Relaxed surfaces of SrThAsN (F-43m)

Miller indices refer to the conventional cell with roughly a = 11.6 Å. A slab's termination, or an adsorbate's site, needn't be the most stable one. Unless it was free, the lattice is the bulk crystal's, which may come from another functional.

A (100) slab (8 As, 8 N, 8 Sr and 8 Th atoms), relaxed in r2SCAN+rVV10:
32
Lattice="8.1733 0 0 0 8.1733 0 0 0 24.4243" pbc="T T F"
As 1.919 0 7.635
As 6.255 0 7.635
Sr 4.087 2.094 7.769
Sr 4.087 6.079 7.769
Th 0 2.273 8.099
Th 0 5.9 8.099
N 1.546 4.087 8.317
N 6.627 4.087 8.317
N 0 2.402 10.416
N 0 5.771 10.416
Th 1.828 4.087 10.628
Th 6.345 4.087 10.628
Sr 1.922 0 10.708
Sr 6.252 0 10.708
As 4.087 2.102 10.783
As 4.087 6.071 10.783
As 2.102 4.087 13.641
As 6.071 4.087 13.641
Sr 0 1.922 13.716
Sr 0 6.252 13.716
Th 4.087 1.828 13.796
Th 4.087 6.345 13.796
N 2.402 0 14.008
N 5.771 0 14.008
N 4.087 1.546 16.108
N 4.087 6.627 16.108
Th 2.273 0 16.325
Th 5.9 0 16.325
Sr 2.094 4.087 16.656
Sr 6.079 4.087 16.656
As 0 1.919 16.789
As 0 6.255 16.789
